Relaxed structures: Pnma SrH2(011) on Fm-3m SrS(100)

2 cells of SrH2(011) on 6 of SrS(100), with [01-1] along [011]; the film is strained by +3.5% and +1.1% in the plane and −1.2% along its normal. The learned potential PET-MAD placed the film on the substrate, for up to three pairs of terminations. DFT then relaxed up to 6 Å on each side of the interface, with the rest of the substrate held and the rest of the film rigid, and the same atoms of each slab alone.

The interface (96 H, 36 S and 84 Sr atoms), relaxed in r2SCAN+rVV10:
216
Lattice="8.5205 0 0 0 12.7808 0 0 0 50.4" pbc="T T F"
S 0.004 0.003 7.082
S 4.264 0.003 7.082
Sr 2.134 2.133 7.128
Sr 6.394 2.133 7.128
S 0.004 4.264 7.082
S 4.264 4.264 7.082
Sr 2.134 6.393 7.128
Sr 6.394 6.393 7.128
S 0.004 8.524 7.082
S 4.264 8.524 7.082
Sr 2.134 10.653 7.128
Sr 6.394 10.653 7.128
Sr 0.005 0.004 10.069
Sr 4.265 0.004 10.069
S 2.133 2.134 10.085
S 6.393 2.134 10.085
Sr 0.005 4.264 10.069
Sr 4.265 4.264 10.069
S 2.133 6.395 10.085
S 6.393 6.395 10.085
Sr 0.005 8.524 10.069
Sr 4.265 8.524 10.069
S 2.133 10.655 10.085
S 6.393 10.655 10.085
S 0 0 13.091
S 4.26 0 13.091
Sr 2.13 2.13 13.091
Sr 6.39 2.13 13.091
S 0 4.26 13.091
S 4.26 4.26 13.091
Sr 2.13 6.39 13.091
Sr 6.39 6.39 13.091
S 0 8.521 13.091
S 4.26 8.521 13.091
Sr 2.13 10.651 13.091
Sr 6.39 10.651 13.091
Sr 0 0 16.104
Sr 4.26 0 16.104
S 2.13 2.13 16.104
S 6.39 2.13 16.104
Sr 0 4.26 16.104
Sr 4.26 4.26 16.104
S 2.13 6.39 16.104
S 6.39 6.39 16.104
Sr 0 8.521 16.104
Sr 4.26 8.521 16.104
S 2.13 10.651 16.104
S 6.39 10.651 16.104
S 8.483 8.509 19.048
S 4.226 12.771 19.043
S 0.018 0.003 19.096
Sr 6.365 2.133 19.134
Sr 2.108 6.373 19.14
S 4.283 8.502 19.098
Sr 2.124 10.616 19.065
Sr 6.385 10.662 19.072
Sr 2.132 2.151 19.151
S 8.511 4.231 19.202
S 4.246 4.269 19.198
Sr 6.389 6.349 19.155
Sr 4.279 8.595 22.043
Sr 8.45 8.585 21.98
S 2.15 10.551 22.026
Sr 0.014 12.688 22.018
Sr 4.186 12.673 21.969
S 6.277 1.992 22.077
S 2.022 6.49 22.087
S 6.428 10.731 22.063
S 2.149 2.073 22.274
Sr 8.517 4.116 22.338
Sr 4.254 4.35 22.338
S 6.404 6.39 22.265
H 8.105 8.531 24.41
H 3.843 12.651 24.405
H 8.082 2.453 24.486
H 3.795 5.89 24.484
H 5.025 9.414 24.471
H 0.932 11.627 24.641
H 5.421 3.759 24.799
H 1.14 4.646 24.774
Sr 5.792 1.319 24.999
Sr 1.521 7.066 25.008
Sr 1.526 1.113 25.119
Sr 5.749 7.231 25.114
Sr 3.216 10.587 25.683
Sr 7.502 10.563 25.693
H 7.761 0.283 25.965
H 3.487 8.064 26.007
H 3.628 1.86 26.063
Sr 3.348 4.204 26.075
Sr 7.629 4.157 26.077
H 7.869 6.506 26.054
H 0.958 9.19 26.837
H 5.237 11.927 26.806
H 0.976 2.758 27.05
H 5.204 5.605 27.064
H 6.223 8.748 27.279
H 1.969 12.415 27.318
H 6.211 2.427 27.38
H 1.923 5.924 27.385
H 3.586 9.943 28.101
H 7.85 11.2 28.099
H 3.6 3.493 28.314
H 7.859 4.864 28.312
Sr 8.102 0.866 28.354
Sr 3.854 1.043 28.371
Sr 8.111 7.319 28.364
Sr 3.832 7.489 28.362
Sr 1.451 10.512 29.169
Sr 5.711 10.627 29.164
Sr 1.436 4.097 29.272
Sr 5.697 4.264 29.268
H 5.96 0.291 29.375
H 1.695 1.629 29.404
H 5.957 6.736 29.398
H 1.692 8.062 29.384
H 7.579 2.761 30.227
H 3.329 5.605 30.227
H 7.579 9.151 30.227
H 3.329 11.995 30.227
H 4.349 2.393 30.698
H 0.085 5.942 30.699
H 4.349 8.783 30.698
H 0.085 12.333 30.699
H 1.726 3.505 31.537
H 5.981 4.849 31.537
H 1.726 9.896 31.537
H 5.981 11.239 31.537
Sr 6.243 0.92 31.711
Sr 1.989 1.045 31.713
Sr 6.243 7.31 31.711
Sr 1.989 7.436 31.713
Sr 8.098 4.114 32.559
Sr 3.843 4.239 32.562
Sr 8.098 10.504 32.559
Sr 3.843 10.63 32.562
H 4.107 0.306 32.738
H 8.36 1.653 32.737
H 4.107 6.696 32.738
H 8.36 8.043 32.737
H 5.734 2.761 33.576
H 1.484 5.605 33.577
H 5.734 9.151 33.576
H 1.484 11.995 33.577
H 2.504 2.393 34.048
H 6.76 5.942 34.049
H 2.504 8.783 34.048
H 6.76 12.333 34.049
H 8.401 3.505 34.887
H 4.135 4.849 34.887
H 8.401 9.896 34.887
H 4.135 11.239 34.887
Sr 4.398 0.92 35.061
Sr 0.143 1.045 35.062
Sr 4.398 7.31 35.061
Sr 0.143 7.436 35.062
Sr 6.253 4.114 35.909
Sr 1.997 4.239 35.912
Sr 6.253 10.504 35.909
Sr 1.997 10.63 35.912
H 2.261 0.306 36.088
H 6.514 1.653 36.087
H 2.261 6.696 36.088
H 6.514 8.043 36.087
H 3.888 2.761 36.926
H 8.159 5.605 36.926
H 3.888 9.151 36.926
H 8.159 11.995 36.926
H 0.658 2.393 37.398
H 4.915 5.942 37.399
H 0.658 8.783 37.398
H 4.915 12.333 37.399
H 6.556 3.505 38.237
H 2.29 4.849 38.236
H 6.556 9.896 38.237
H 2.29 11.239 38.236
Sr 2.552 0.92 38.411
Sr 6.819 1.045 38.412
Sr 2.552 7.31 38.411
Sr 6.819 7.436 38.412
Sr 4.408 4.056 39.278
Sr 0.15 4.299 39.281
Sr 4.408 10.447 39.278
Sr 0.15 10.689 39.281
H 0.398 0.368 39.448
H 4.658 1.597 39.439
H 0.398 6.758 39.448
H 4.658 7.988 39.439
H 2.03 2.806 40.269
H 6.293 5.547 40.269
H 2.03 9.197 40.269
H 6.293 11.938 40.269
H 7.362 2.574 40.669
H 3.1 5.776 40.668
H 7.362 8.964 40.669
H 3.1 12.166 40.668
H 4.721 3.274 41.635
H 0.461 5.077 41.639
H 4.721 9.665 41.635
H 0.461 11.467 41.639
Sr 4.781 0.858 41.795
Sr 0.52 1.105 41.801
Sr 4.781 7.249 41.795
Sr 0.52 7.495 41.801
Sr 2.543 4.028 42.565
Sr 6.801 4.326 42.567
Sr 2.543 10.418 42.565
Sr 6.801 10.716 42.567
H 6.957 0.367 42.808
H 2.7 1.598 42.808
H 6.957 6.757 42.808
H 2.7 7.988 42.808
H 0.28 3.111 43.313
H 4.539 5.248 43.31
H 0.28 9.501 43.313
H 4.539 11.639 43.31

The strained slab of Pnma SrH2(011) alone (96 H and 48 Sr atoms), relaxed in r2SCAN+rVV10:
144
Lattice="8.5205 0 0 0 12.7808 0 0 0 33.6" pbc="T T F"
H 7.978 2.055 7.321
H 3.717 6.285 7.322
H 7.979 8.442 7.324
H 3.716 12.677 7.323
H 5.559 3.565 7.79
H 1.298 4.773 7.79
H 5.558 9.955 7.79
H 1.298 11.164 7.791
Sr 1.457 0.826 8.074
Sr 5.718 1.123 8.074
Sr 1.459 7.216 8.075
Sr 5.718 7.512 8.075
Sr 7.738 4.041 8.829
Sr 3.478 4.297 8.829
Sr 7.738 10.431 8.829
Sr 3.478 10.688 8.829
H 7.782 0.072 8.973
H 3.522 1.874 8.973
H 7.783 6.465 8.973
H 3.523 8.266 8.976
H 0.895 2.578 9.962
H 5.157 5.759 9.961
H 0.896 8.969 9.961
H 5.157 12.151 9.959
H 6.213 2.354 10.328
H 1.953 5.985 10.329
H 6.213 8.744 10.328
H 1.953 12.375 10.328
H 3.603 3.556 11.163
H 7.864 4.783 11.161
H 3.604 9.947 11.162
H 7.864 11.174 11.16
Sr 8.076 0.852 11.354
Sr 3.817 1.096 11.354
Sr 8.077 7.242 11.354
Sr 3.817 7.487 11.354
Sr 1.444 4.085 12.198
Sr 5.705 4.256 12.197
Sr 1.444 10.476 12.198
Sr 5.706 10.645 12.198
H 5.929 0.309 12.391
H 1.667 1.639 12.393
H 5.929 6.7 12.391
H 1.667 8.03 12.393
H 7.541 2.752 13.215
H 3.292 5.596 13.215
H 7.541 9.143 13.215
H 3.292 11.987 13.215
H 4.312 2.384 13.686
H 0.047 5.934 13.687
H 4.312 8.775 13.686
H 0.047 12.324 13.687
H 1.689 3.497 14.525
H 5.943 4.841 14.525
H 1.689 9.887 14.525
H 5.943 11.231 14.525
Sr 6.206 0.912 14.699
Sr 1.951 1.037 14.701
Sr 6.206 7.302 14.699
Sr 1.951 7.427 14.701
Sr 8.06 4.105 15.547
Sr 8.06 10.496 15.547
Sr 3.805 4.231 15.55
Sr 3.805 10.621 15.55
H 4.069 0.297 15.726
H 8.322 1.645 15.725
H 4.069 6.688 15.726
H 8.322 8.035 15.725
H 5.696 2.752 16.564
H 1.446 5.596 16.565
H 5.696 9.143 16.564
H 1.446 11.987 16.565
H 2.466 2.384 17.036
H 6.723 5.934 17.037
H 2.466 8.775 17.036
H 6.723 12.324 17.037
H 8.364 3.497 17.875
H 4.098 4.841 17.875
H 8.364 9.887 17.875
H 4.098 11.231 17.875
Sr 4.36 0.912 18.049
Sr 4.36 7.302 18.049
Sr 0.106 1.037 18.05
Sr 0.106 7.427 18.05
Sr 6.215 4.105 18.897
Sr 1.96 4.231 18.9
Sr 6.215 10.496 18.897
Sr 1.96 10.621 18.9
H 2.224 0.297 19.076
H 6.477 1.645 19.075
H 2.224 6.688 19.076
H 6.477 8.035 19.075
H 3.85 2.752 19.914
H 8.121 5.596 19.914
H 3.85 9.143 19.914
H 8.121 11.987 19.914
H 0.621 2.384 20.386
H 4.877 5.934 20.387
H 0.621 8.775 20.386
H 4.877 12.324 20.387
H 6.518 3.497 21.225
H 2.252 4.841 21.224
H 6.518 9.887 21.225
H 2.252 11.231 21.224
Sr 2.515 0.912 21.399
Sr 6.781 1.037 21.4
Sr 2.515 7.302 21.399
Sr 6.781 7.427 21.4
Sr 4.37 4.048 22.266
Sr 0.112 4.29 22.269
Sr 4.37 10.439 22.266
Sr 0.112 10.681 22.269
H 0.36 0.359 22.436
H 4.62 1.589 22.427
H 0.36 6.75 22.436
H 4.62 7.979 22.427
H 1.992 2.798 23.257
H 6.256 5.539 23.257
H 1.992 9.188 23.257
H 6.256 11.93 23.257
H 7.324 2.566 23.657
H 3.063 5.768 23.655
H 7.324 8.956 23.657
H 3.063 12.158 23.655
H 4.683 3.266 24.623
H 0.423 5.069 24.627
H 4.683 9.656 24.623
H 0.423 11.459 24.627
Sr 4.743 0.85 24.783
Sr 0.483 1.097 24.789
Sr 4.743 7.24 24.783
Sr 0.483 7.487 24.789
Sr 2.506 4.019 25.553
Sr 6.763 4.317 25.555
Sr 2.506 10.41 25.553
Sr 6.763 10.708 25.555
H 6.919 0.359 25.796
H 2.663 1.59 25.796
H 6.919 6.749 25.796
H 2.663 7.98 25.796
H 0.242 3.103 26.301
H 4.502 5.24 26.298
H 0.242 9.493 26.301
H 4.502 11.63 26.298
